Relaxed structures from a DFT study of an O vacancy near the interface of amorphous HfO2 on amorphous InGa3Zn2O8

They can include metastable forms and reference structures, such as a clean host or a free molecule. Learned potentials proposed many of the starting structures, and made any amorphous part.

A reaction's end (Ga30H2Hf40In10O159Zn20), relaxed in r2SCAN:
261
Lattice="11 0 0 0 11 0 0 0 25.96" pbc="T T T"
O 6.275 8.413 0.01
Ga 0.871 4.839 0.187
O 0.639 1.328 0.383
Ga 1.81 9.364 0.561
O 4.51 5.743 0.743
O 4.286 10.993 0.662
O 0.503 8.087 0.841
O 10.281 5.834 0.934
O 3.444 8.464 0.916
Zn 4.782 1.889 0.998
In 9.744 2.449 1.097
O 7.716 9.969 1.306
Zn 7.299 0.859 1.709
O 1.833 5.522 1.667
O 7.178 5.869 1.703
Zn 7.083 7.982 1.78
In 9.802 9.813 1.818
O 1.056 10.38 1.948
Ga 1.412 1.305 2.135
O 6.234 2.63 2.139
Zn 5.714 4.581 2.09
Ga 4.506 9.784 2.098
O 3.165 2.038 2.178
Ga 0.51 6.783 2.266
O 9.027 7.785 2.335
O 0.589 3.047 2.37
O 9.345 0.867 2.467
Ga 8.888 5.631 2.535
In 3.467 6.778 2.472
O 8.904 3.74 2.557
Zn 2.63 3.852 2.69
O 5.234 8.09 2.86
O 5.778 0.071 2.972
O 1.711 7.868 3.154
O 4.234 4.914 3.373
O 3.353 10.18 3.486
Zn 7.559 2.879 3.633
O 10.586 5.813 3.553
Zn 4.059 1.025 3.715
Ga 1.512 9.677 3.737
Ga 0.148 4.08 3.875
O 10.307 9.658 3.976
O 1.177 0.785 4.065
O 8.165 6.074 4.285
In 10.086 0.812 4.503
O 1.884 4.276 4.547
In 9.056 7.972 4.491
Ga 6.748 10.678 4.467
Ga 5.448 7.906 4.718
O 7.101 8.913 4.689
O 8.018 1.01 4.926
O 3.463 6.915 4.874
O 10.227 2.988 5.033
O 6.591 3.591 5.085
Ga 3.443 5.065 5.15
O 3.686 2.017 5.258
Ga 7.212 5.215 5.557
O 1.616 9.341 5.591
O 5.895 6.466 5.73
O 5.862 0.279 5.961
In 1.897 1.315 6.013
Ga 2.747 8.04 6.125
Zn 5.062 2.941 6.178
O 4.558 8.726 6.323
O 10.811 0.37 6.55
O 9.732 7.944 6.452
Zn 0.011 9.361 6.678
Ga 7.458 1.153 6.76
Ga 10.418 3.443 6.803
O 4.043 4.563 6.821
Ga 4.721 10.418 7.089
O 1.035 2.701 7.317
O 7.977 5.202 7.253
O 10.551 5.194 7.272
O 3.018 0.073 7.381
Zn 5.644 7.267 7.421
O 6.315 2.357 7.567
O 9.083 2.352 7.589
Ga 9.124 6.646 7.609
O 1.995 7.475 7.704
O 8.314 10.803 7.779
Ga 9.934 0.664 8.225
O 7.404 7.679 8.214
Zn 0.92 5.903 8.301
O 5.768 10.428 8.583
In 7.68 3.653 8.711
Ga 4.178 4.733 8.74
O 0.355 9.903 8.66
Ga 7.433 9.455 8.823
O 4.508 6.75 8.882
Ga 2.169 10.42 8.889
Zn 1.739 2.747 9.027
Zn 5.453 1.566 9.148
O 3.751 2.922 9.112
O 10.19 6.942 9.206
O 5.984 4.732 9.399
Ga 2.819 7.449 9.435
O 2.368 5.508 9.603
O 3.416 9.242 9.552
O 1.916 0.849 9.972
Ga 10.695 8.743 10.002
O 9.896 1.09 10.072
O 7.109 2.139 10.117
O 8.927 9.399 10.102
In 6.317 6.674 10.173
O 8.829 4.209 10.477
O 6.397 8.869 10.46
O 1.311 7.887 10.588
Ga 4.834 9.915 10.644
O 4.816 0.729 10.742
Ga 9.538 5.913 10.678
O 1.133 3.221 10.778
Ga 8.261 1.032 10.99
In 3.338 2.082 11.149
Zn 0.49 0.532 11.187
O 8.153 6.947 11.181
Ga 1.899 4.869 11.461
Ga 7.919 8.898 11.649
Zn 7.017 3.495 11.73
O 3.583 4.065 11.726
O 10.949 5.375 11.705
O 0.08 9.66 11.838
O 5.16 6.568 11.899
In 10.255 3.183 11.987
O 7.662 10.771 12.169
O 4.455 9.352 12.347
Ga 5.139 4.803 12.419
O 8.281 2.184 12.524
Ga 1.129 8.086 12.482
O 2.076 6.371 12.782
O 2.869 1.047 12.9
O 0.043 1.367 12.911
Zn 5.663 8.026 13.114
H 7.757 6.075 13.196
O 1.298 3.825 13.329
O 10.586 7.467 13.434
O 7.543 8.42 13.358
Zn 10.357 10.45 13.436
Zn 3.407 10.268 13.563
O 9.691 4.165 13.809
H 7.567 5.744 13.84
Hf 0.182 5.543 13.867
O 2.154 8.607 14.034
Hf 7.429 0.837 14.065
Hf 1.722 2.101 14.093
O 4.406 5.195 14.214
Zn 8.95 7.683 14.448
Hf 3.202 6.846 14.587
O 8.877 10.668 14.696
O 5.728 1.938 14.831
O 4.945 7.863 14.919
O 0.341 10.486 15.102
O 6.176 10.489 15.223
O 8.559 2.089 15.328
O 1.654 5.69 15.304
Hf 5.163 3.781 15.378
O 3.106 10.761 15.417
O 3.164 2.863 15.487
O 10.025 5.875 15.628
Hf 8.924 4.087 15.74
O 7.005 4.75 15.666
O 0.686 1.899 15.81
Hf 9.992 0.773 16.082
O 8.034 7.82 16.12
Hf 1.585 9.353 16.119
Hf 4.755 0.55 16.258
Hf 6.213 8.701 16.334
O 2.764 7.617 16.542
O 0.002 8.026 16.768
O 10.961 3.974 16.983
Hf 0.625 6.087 17.027
Hf 1.88 2.923 17.192
O 5.137 4.04 17.312
O 4.822 9.779 17.504
O 10.001 10.329 17.521
O 5.516 7.176 17.59
O 6.074 1.193 17.671
O 8.434 4.253 17.721
O 3.527 1.72 17.84
Hf 9.124 8.425 17.776
O 9.587 1.791 17.865
Hf 6.798 5.519 17.887
O 2.162 10.002 17.882
O 2.15 4.791 17.983
O 7.403 9.557 17.958
Hf 3.676 8.044 18.381
O 1.087 1.698 18.625
O 8.201 6.775 18.708
Hf 5.268 2.726 18.9
Hf 10.079 3.599 18.865
O 10.752 5.713 18.881
O 1.703 7.496 19.022
Hf 10.176 0.403 19.233
Hf 2.719 0.407 19.313
Hf 6.561 10.95 19.281
O 6.19 4.623 19.558
O 3.87 6.356 19.614
O 10.127 8.354 19.568
O 6.977 2.03 19.858
Hf 1.809 5.595 19.896
O 4.684 0.888 19.979
O 3.458 9.383 20.016
O 8.461 10.767 20.118
O 0.841 10.688 20.176
O 0.774 3.867 20.29
O 8.909 4.467 20.282
O 9.924 2.038 20.448
O 4.164 3.401 20.467
Hf 9.46 6.444 20.454
Hf 0.932 8.698 20.526
O 6.211 9.753 20.941
O 2.4 1.528 21.131
Hf 4.736 5.303 21.206
Hf 7.588 3.292 21.292
O 0.407 6.723 21.28
O 8.082 7.661 21.34
Hf 0.61 2.273 21.506
O 2.678 5.579 21.734
Hf 8.158 9.605 21.825
Hf 4.424 9.036 21.85
O 5.303 7.169 21.995
O 10.306 9.427 21.951
Hf 4.204 1.991 22.053
O 6.623 4.905 22.055
O 2.321 8.411 22.088
O 6.215 2.144 22.519
O 9.127 5.696 22.5
O 4.265 10.945 22.53
O 8.698 2.793 22.92
O 4.229 3.965 22.928
Hf 7.244 6.679 22.972
O 0.502 3.454 23.11
Hf 1.657 6.749 23.073
O 0.453 0.922 23.224
O 7.171 8.728 23.473
O 8.708 10.743 23.491
Hf 9.689 4.329 23.84
Hf 10.706 10.14 23.755
O 3.184 1.692 24.022
O 0.386 8.195 23.977
O 4.267 8.901 24.013
Hf 7.107 2.212 24.409
O 3.11 6.349 24.409
O 0.319 5.774 24.495
O 5.797 5.972 24.484
Hf 3.942 10.835 24.564
O 6.088 0.309 24.695
Hf 1.282 2.16 24.668
Hf 4.149 4.484 24.813
O 8.451 6.676 24.757
O 8.047 3.954 25.032
O 1.922 10.296 24.954
Hf 7.516 9.954 25.141
O 5.435 3.005 25.411
Hf 10.211 7.345 25.386
Hf 4.635 7.456 25.376
O 10.685 3.482 25.516
O 2.337 3.808 25.48
O 9.629 9.418 25.5
Zn 7.233 5.499 25.807
O 8.222 1.303 25.882

A reaction's end (Ga30H2Hf40In10O159Zn20), relaxed in r2SCAN:
261
Lattice="11 0 0 0 11 0 0 0 25.96" pbc="T T T"
O 6.323 8.383 0.016
Ga 0.884 4.839 0.209
O 0.639 1.318 0.352
Ga 1.838 9.336 0.55
O 4.524 5.739 0.737
O 4.299 10.987 0.657
O 0.626 7.977 0.771
O 3.484 8.459 0.918
Zn 4.774 1.889 0.988
O 10.282 5.816 0.951
In 9.724 2.448 1.077
O 7.699 9.963 1.345
Zn 7.282 0.861 1.728
O 1.849 5.502 1.695
O 7.197 5.878 1.701
Zn 7.104 7.974 1.804
In 9.792 9.844 1.833
O 1.033 10.35 1.912
Ga 1.403 1.299 2.107
O 6.225 2.623 2.139
Zn 5.733 4.582 2.096
Ga 4.524 9.776 2.096
O 3.161 2.029 2.166
Ga 0.516 6.771 2.272
O 9.092 7.798 2.306
O 0.587 3.039 2.356
O 9.344 0.88 2.468
O 8.887 3.719 2.547
Ga 8.908 5.6 2.522
In 3.476 6.781 2.475
Zn 2.656 3.843 2.692
O 5.25 8.084 2.871
O 5.776 0.065 2.993
O 1.702 7.866 3.163
O 4.257 4.916 3.373
O 3.343 10.176 3.454
Zn 7.561 2.853 3.637
O 10.593 5.793 3.56
Zn 4.055 1.015 3.7
Ga 1.504 9.679 3.72
Ga 0.184 4.068 3.874
O 1.185 0.774 4.035
O 10.326 9.668 3.98
O 8.158 6.086 4.249
In 10.101 0.822 4.503
O 1.916 4.271 4.544
In 9.096 7.959 4.469
Ga 6.762 10.658 4.474
Ga 5.483 7.892 4.727
O 7.137 8.895 4.67
O 8.03 0.997 4.925
O 3.48 6.921 4.865
O 10.247 2.981 5.022
O 6.591 3.585 5.076
Ga 3.472 5.071 5.151
O 3.705 1.968 5.269
Ga 7.228 5.208 5.527
O 1.66 9.382 5.584
O 5.904 6.445 5.738
O 5.905 0.23 5.995
In 1.923 1.23 6.01
Ga 2.788 8.07 6.108
Zn 5.074 2.916 6.178
O 4.603 8.707 6.34
O 9.802 7.915 6.413
O 10.836 0.352 6.539
Zn 0.043 9.352 6.665
Ga 7.493 1.108 6.77
Ga 10.468 3.419 6.794
O 4.068 4.549 6.817
Ga 4.77 10.384 7.138
O 8.015 5.194 7.208
O 10.584 5.173 7.246
O 1.078 2.659 7.293
O 3.065 0.041 7.409
Zn 5.703 7.224 7.453
O 6.347 2.327 7.555
O 9.127 2.317 7.565
Ga 9.143 6.652 7.582
O 2.043 7.507 7.69
O 8.357 10.773 7.793
Ga 9.975 0.639 8.234
Zn 0.953 5.932 8.231
O 7.471 7.676 8.162
In 7.729 3.633 8.631
O 5.819 10.404 8.634
Ga 4.213 4.712 8.739
O 0.382 9.909 8.656
Ga 7.475 9.411 8.841
O 4.558 6.724 8.918
Ga 2.209 10.395 8.915
Zn 1.79 2.71 8.993
O 3.792 2.899 9.093
Zn 5.489 1.584 9.167
O 10.243 6.954 9.156
O 6.035 4.694 9.374
Ga 2.86 7.45 9.423
O 2.381 5.521 9.544
O 3.471 9.233 9.581
O 1.949 0.831 9.983
Ga 10.72 8.735 9.987
O 9.925 1.067 10.089
O 7.185 2.125 10.099
O 8.951 9.377 10.119
O 9.02 4.149 10.322
In 6.307 6.586 10.28
O 6.427 8.789 10.479
Ga 9.609 5.887 10.607
O 1.347 7.909 10.571
Ga 4.906 9.916 10.66
O 4.849 0.742 10.755
O 1.227 3.213 10.753
Ga 8.283 0.955 11.006
O 8.21 6.89 11.114
Zn 0.526 0.488 11.194
In 3.354 2.098 11.157
Ga 1.935 4.917 11.384
Zn 7.345 3.547 11.543
O 3.639 4.136 11.583
O 0.029 5.38 11.633
Ga 7.963 8.802 11.667
O 0.079 9.655 11.839
In 10.362 3.146 11.92
O 5.131 6.566 11.999
H 6.814 4.892 12.073
O 7.684 10.686 12.188
O 4.552 9.405 12.389
O 8.274 2.125 12.519
Ga 1.143 8.101 12.469
Ga 4.984 4.843 12.608
O 2.095 6.391 12.768
O 2.896 1.073 12.907
O 0.055 1.349 12.899
H 5.427 3.391 13.228
Zn 5.697 8.042 13.181
O 1.317 3.798 13.317
O 10.604 7.465 13.395
O 7.611 8.239 13.364
Zn 10.326 10.426 13.442
O 9.67 4.207 13.645
Zn 3.433 10.293 13.569
Hf 0.208 5.542 13.798
O 2.141 8.678 14.013
Hf 7.397 0.812 14.075
Hf 1.716 2.079 14.118
O 4.266 5.274 14.338
Zn 8.992 7.57 14.525
Hf 3.164 6.927 14.622
O 8.855 10.668 14.717
O 5.703 1.828 14.94
O 4.928 7.902 14.96
O 0.316 10.533 15.103
O 6.952 4.669 15.167
O 8.536 2.099 15.295
Hf 5.131 3.74 15.298
O 1.614 5.739 15.281
O 6.18 10.433 15.252
O 3.079 10.808 15.421
O 3.116 2.889 15.499
Hf 8.778 4.133 15.52
O 9.99 5.878 15.53
O 0.653 1.93 15.83
Hf 9.961 0.814 16.086
Hf 1.56 9.416 16.134
O 8.022 7.794 16.185
Hf 4.759 0.51 16.303
Hf 6.21 8.686 16.375
O 2.71 7.671 16.559
O 10.953 8.055 16.748
O 10.987 4.026 16.987
Hf 0.584 6.109 16.986
Hf 1.856 2.97 17.203
O 5.344 4.021 17.251
O 8.367 4.366 17.519
O 4.787 9.744 17.516
O 9.992 10.383 17.549
O 5.477 7.168 17.619
O 6.055 1.163 17.73
Hf 9.12 8.48 17.81
O 3.525 1.777 17.871
O 9.536 1.842 17.865
O 2.137 10.071 17.89
O 2.158 4.856 17.97
Hf 6.78 5.596 18.005
O 7.385 9.59 18.004
Hf 3.642 8.077 18.401
O 1.056 1.728 18.635
Hf 10.004 3.667 18.779
O 10.713 5.779 18.846
O 8.174 6.852 18.77
Hf 5.273 2.759 18.889
O 1.678 7.554 19.039
Hf 10.17 0.477 19.25
Hf 2.698 0.459 19.339
Hf 6.573 10.985 19.349
O 6.108 4.71 19.597
O 10.119 8.397 19.594
O 3.836 6.408 19.656
O 6.973 2.089 19.871
Hf 1.786 5.644 19.882
O 4.677 0.916 20.02
O 3.439 9.422 20.031
O 8.783 4.522 20.136
O 0.704 3.927 20.24
O 0.823 10.733 20.192
O 8.472 10.812 20.17
Hf 9.463 6.456 20.444
O 9.863 2.121 20.462
O 4.158 3.416 20.46
Hf 0.918 8.742 20.556
O 6.226 9.767 21.003
O 2.368 1.599 21.138
Hf 4.713 5.306 21.228
Hf 7.648 3.297 21.332
O 0.4 6.754 21.282
O 8.113 7.672 21.371
Hf 0.575 2.363 21.5
O 2.641 5.561 21.733
Hf 4.413 9.038 21.856
Hf 8.185 9.614 21.867
Hf 4.205 1.999 22.038
O 5.323 7.173 22.009
O 10.323 9.464 21.976
O 6.617 4.883 22.07
O 2.324 8.412 22.108
O 9.121 5.596 22.399
O 6.224 2.145 22.517
O 4.223 10.948 22.522
O 4.223 3.971 22.928
O 8.695 2.81 22.991
Hf 7.261 6.653 22.95
O 0.476 3.505 23.117
Hf 1.652 6.743 23.078
O 0.449 0.949 23.215
O 7.275 8.684 23.538
O 8.728 10.755 23.532
Hf 10.728 10.163 23.784
Hf 9.644 4.399 23.92
O 3.179 1.7 24.029
O 0.347 8.188 23.963
O 4.308 8.91 24.015
Hf 7.106 2.185 24.415
O 3.136 6.361 24.393
O 0.338 5.781 24.52
O 5.826 5.965 24.486
Hf 1.272 2.19 24.647
Hf 3.936 10.843 24.558
O 6.081 0.29 24.672
O 8.557 6.451 24.682
Hf 4.153 4.485 24.818
O 1.923 10.262 24.936
O 8.056 3.875 25.147
Hf 7.526 9.971 25.177
O 5.429 2.993 25.404
Hf 10.22 7.352 25.405
Hf 4.668 7.456 25.37
O 10.697 3.488 25.526
O 2.346 3.82 25.484
O 9.644 9.4 25.547
Zn 7.221 5.462 25.815
O 8.206 1.231 25.887

A reaction's end (Ga30H2Hf40In10O159Zn20), relaxed in r2SCAN:
261
Lattice="11 0 0 0 11 0 0 0 25.96" pbc="T T T"
O 6.249 8.42 0.011
Ga 0.855 4.846 0.174
O 0.625 1.334 0.391
Ga 1.79 9.373 0.556
O 4.501 5.739 0.734
O 4.281 10.989 0.658
O 0.455 8.118 0.848
O 10.264 5.844 0.928
O 3.419 8.459 0.91
Zn 4.776 1.885 0.994
In 9.74 2.447 1.1
O 7.705 9.972 1.295
Zn 7.291 0.858 1.703
O 1.813 5.527 1.655
O 7.161 5.858 1.708
Zn 7.064 7.98 1.773
In 9.784 9.804 1.817
O 1.041 10.383 1.951
Ga 1.396 1.299 2.143
O 6.226 2.62 2.137
Zn 5.7 4.57 2.091
Ga 4.49 9.775 2.091
O 3.151 2.029 2.173
Ga 0.488 6.783 2.257
O 0.579 3.043 2.374
O 8.992 7.776 2.351
O 9.33 0.862 2.471
Ga 8.867 5.632 2.548
In 3.449 6.769 2.459
O 8.899 3.74 2.56
Zn 2.603 3.845 2.68
O 5.218 8.078 2.85
O 5.764 0.057 2.969
O 1.691 7.862 3.149
O 4.211 4.897 3.36
O 10.57 5.812 3.549
O 3.336 10.166 3.482
Zn 7.556 2.873 3.632
Zn 4.045 1.01 3.705
Ga 1.491 9.67 3.734
Ga 0.12 4.075 3.874
O 10.282 9.646 3.978
O 1.151 0.77 4.074
O 8.163 6.05 4.322
In 10.06 0.792 4.515
O 1.858 4.276 4.54
In 9.039 7.959 4.507
Ga 6.732 10.663 4.464
Ga 5.438 7.879 4.705
O 7.082 8.896 4.691
O 7.994 0.999 4.936
O 3.455 6.898 4.854
O 10.205 2.967 5.025
O 6.57 3.59 5.07
Ga 3.424 5.048 5.137
O 3.653 2.005 5.24
Ga 7.204 5.191 5.596
O 1.584 9.326 5.59
O 5.883 6.448 5.735
O 5.831 0.262 5.951
In 1.874 1.301 6.014
Zn 5.038 2.922 6.142
Ga 2.725 8.026 6.094
O 4.534 8.708 6.304
O 9.707 7.927 6.475
O 10.79 0.358 6.584
Zn 10.988 9.348 6.703
Ga 7.407 1.141 6.771
Ga 10.394 3.421 6.794
O 4.013 4.537 6.811
Ga 4.7 10.394 7.077
O 10.529 5.185 7.212
O 1.029 2.71 7.302
O 7.942 5.159 7.314
O 3.003 0.056 7.381
Zn 5.609 7.28 7.408
O 6.251 2.352 7.542
O 9.056 2.358 7.592
Ga 9.108 6.603 7.611
O 1.999 7.436 7.676
O 8.288 10.766 7.743
Ga 9.863 0.684 8.226
Zn 0.925 5.865 8.215
O 7.375 7.658 8.225
O 5.732 10.364 8.579
Ga 4.171 4.681 8.715
O 0.391 9.808 8.67
In 7.62 3.582 8.791
Ga 7.433 9.445 8.833
O 4.497 6.722 8.875
Ga 2.169 10.381 8.885
Zn 1.738 2.677 9.017
O 3.737 2.878 9.149
Zn 5.436 1.493 9.151
O 10.181 6.862 9.212
O 5.946 4.698 9.427
Ga 2.809 7.418 9.409
O 2.35 5.466 9.546
O 3.404 9.205 9.569
O 7.203 1.853 9.88
O 1.912 0.81 9.977
Ga 10.707 8.668 10
O 9.9 1.026 10.067
In 6.341 6.665 10.106
O 8.945 9.328 10.101
O 6.427 8.859 10.483
O 8.73 4.187 10.64
O 1.319 7.799 10.598
O 1.008 3.212 10.703
Ga 9.531 5.879 10.705
Ga 4.836 9.858 10.654
O 4.823 0.673 10.78
Ga 8.257 1.008 11.025
Zn 0.452 0.418 11.14
In 3.314 1.982 11.186
O 8.136 6.891 11.187
Ga 1.787 4.855 11.329
O 3.375 3.987 11.736
O 10.958 5.367 11.719
Ga 7.955 8.838 11.673
H 5.758 3.521 11.835
O 5.208 6.499 11.855
O 0.087 9.575 11.861
In 10.296 3.132 12.039
Zn 7.422 3.881 12.23
O 7.784 10.71 12.245
Ga 4.86 4.81 12.331
O 4.484 9.237 12.345
O 8.253 2.163 12.538
Ga 1.145 8.026 12.495
O 10.942 1.26 12.834
O 2.1 6.303 12.812
O 2.809 0.892 12.9
Zn 5.708 7.933 13.139
O 1.191 3.651 13.376
O 7.588 8.275 13.371
H 6.984 4.705 13.536
O 10.617 7.413 13.46
Zn 10.358 10.372 13.467
Zn 3.5 10.18 13.593
O 9.656 4.223 13.822
Hf 0.259 5.496 13.889
Hf 7.457 0.804 14.102
Hf 1.567 1.874 14.103
O 2.162 8.563 14.059
O 4.445 5.146 14.187
Zn 8.954 7.519 14.501
Hf 3.23 6.841 14.633
O 5.792 2.123 14.665
O 8.939 10.653 14.768
O 4.967 7.86 14.943
O 0.561 10.749 15.033
Hf 5.754 4.053 15.192
O 6.123 10.638 15.238
O 8.523 2.131 15.36
O 1.728 5.617 15.353
O 3.072 2.437 15.463
O 3.338 10.574 15.488
O 10.133 5.922 15.65
O 0.461 2.132 15.794
O 7.343 5.089 15.78
Hf 9.166 4.09 15.865
Hf 9.979 0.822 16.124
Hf 4.621 0.995 16.071
O 8.012 7.891 16.131
Hf 1.627 9.412 16.115
Hf 6.204 8.837 16.387
O 2.765 7.62 16.567
O 0.052 8.089 16.703
Hf 1.87 2.966 17.143
O 5.33 3.974 17.091
O 10.992 4.082 17.066
Hf 0.747 6.183 17.082
O 10.151 10.355 17.508
O 5.969 1.205 17.575
O 5.548 7.167 17.551
Hf 9.186 8.48 17.727
O 8.484 4.228 17.79
O 3.522 1.829 17.854
O 9.562 1.802 17.899
Hf 6.907 5.616 17.888
O 4.976 9.68 17.884
O 7.522 9.677 17.864
O 2.194 10.063 17.861
O 2.222 4.798 18.012
Hf 3.731 8.043 18.411
O 1.092 1.776 18.573
O 8.285 6.841 18.699
Hf 5.282 2.791 18.832
Hf 10.114 3.617 18.93
O 10.795 5.744 18.91
O 1.703 7.482 18.97
Hf 6.43 10.906 19.179
Hf 10.095 0.383 19.266
Hf 2.699 0.468 19.293
O 6.155 4.682 19.489
O 10.178 8.418 19.537
O 3.888 6.408 19.652
O 6.939 2.053 19.785
Hf 1.823 5.595 19.921
O 4.649 0.914 19.956
O 3.29 9.386 20.071
O 8.373 10.775 20.091
O 0.815 10.754 20.162
O 0.781 3.881 20.34
O 8.93 4.512 20.325
O 4.185 3.424 20.441
O 9.912 2.046 20.461
Hf 9.504 6.5 20.471
Hf 1.014 8.748 20.493
O 6.146 9.73 20.889
O 2.396 1.556 21.128
Hf 4.757 5.31 21.207
Hf 7.588 3.272 21.255
O 0.442 6.778 21.267
O 8.073 7.679 21.32
Hf 0.602 2.254 21.53
O 2.688 5.599 21.75
Hf 8.101 9.627 21.794
Hf 4.391 9.041 21.86
O 10.269 9.468 21.916
Hf 4.215 2 22.019
O 6.654 4.91 22.018
O 5.298 7.174 22.009
O 2.301 8.439 22.142
O 6.229 2.143 22.49
O 9.161 5.763 22.533
O 4.265 10.956 22.521
O 8.705 2.8 22.89
O 4.248 3.966 22.913
Hf 7.24 6.694 22.969
O 0.514 3.451 23.12
Hf 1.642 6.767 23.08
O 0.437 0.924 23.23
O 7.131 8.742 23.45
O 8.663 10.758 23.47
Hf 10.657 10.145 23.727
Hf 9.695 4.326 23.818
O 3.18 1.704 24.011
O 0.348 8.208 23.966
O 4.257 8.912 24.013
Hf 7.107 2.22 24.395
O 3.094 6.35 24.414
O 0.305 5.785 24.496
O 5.784 5.971 24.473
Hf 3.935 10.849 24.56
O 6.08 0.325 24.693
Hf 1.282 2.155 24.678
Hf 4.143 4.481 24.802
O 8.401 6.736 24.781
O 8.034 3.981 24.987
O 1.922 10.315 24.959
Hf 7.492 9.948 25.128
O 5.433 3.008 25.405
Hf 10.183 7.355 25.379
Hf 4.618 7.455 25.368
O 10.67 3.487 25.51
O 2.328 3.81 25.478
O 9.597 9.43 25.479
Zn 7.221 5.504 25.806
O 8.216 1.332 25.879
